Relaxed surfaces of NiTe2Al (P-3m1)

Miller indices refer to the conventional cell with roughly a = 4.0 Å, c = 14.9 Å. A slab's termination, or an adsorbate's site, needn't be the most stable one. Unless it was free, the lattice is the bulk crystal's, which may come from another functional.

A (0001) slab (2 Al, 2 Ni and 4 Te atoms), relaxed in r2SCAN+rVV10:
8
Lattice="4.0246 0 0 -2.0123 3.4854 0 0 0 25.4034" pbc="T T F"
Te 2.012 1.162 7.134
Al 0 2.324 8.405
Te 0 2.324 11.008
Ni 2.012 1.162 11.886
Ni 0 2.324 13.518
Te 2.012 1.162 14.395
Al 2.012 1.162 16.998
Te 0 2.324 18.269
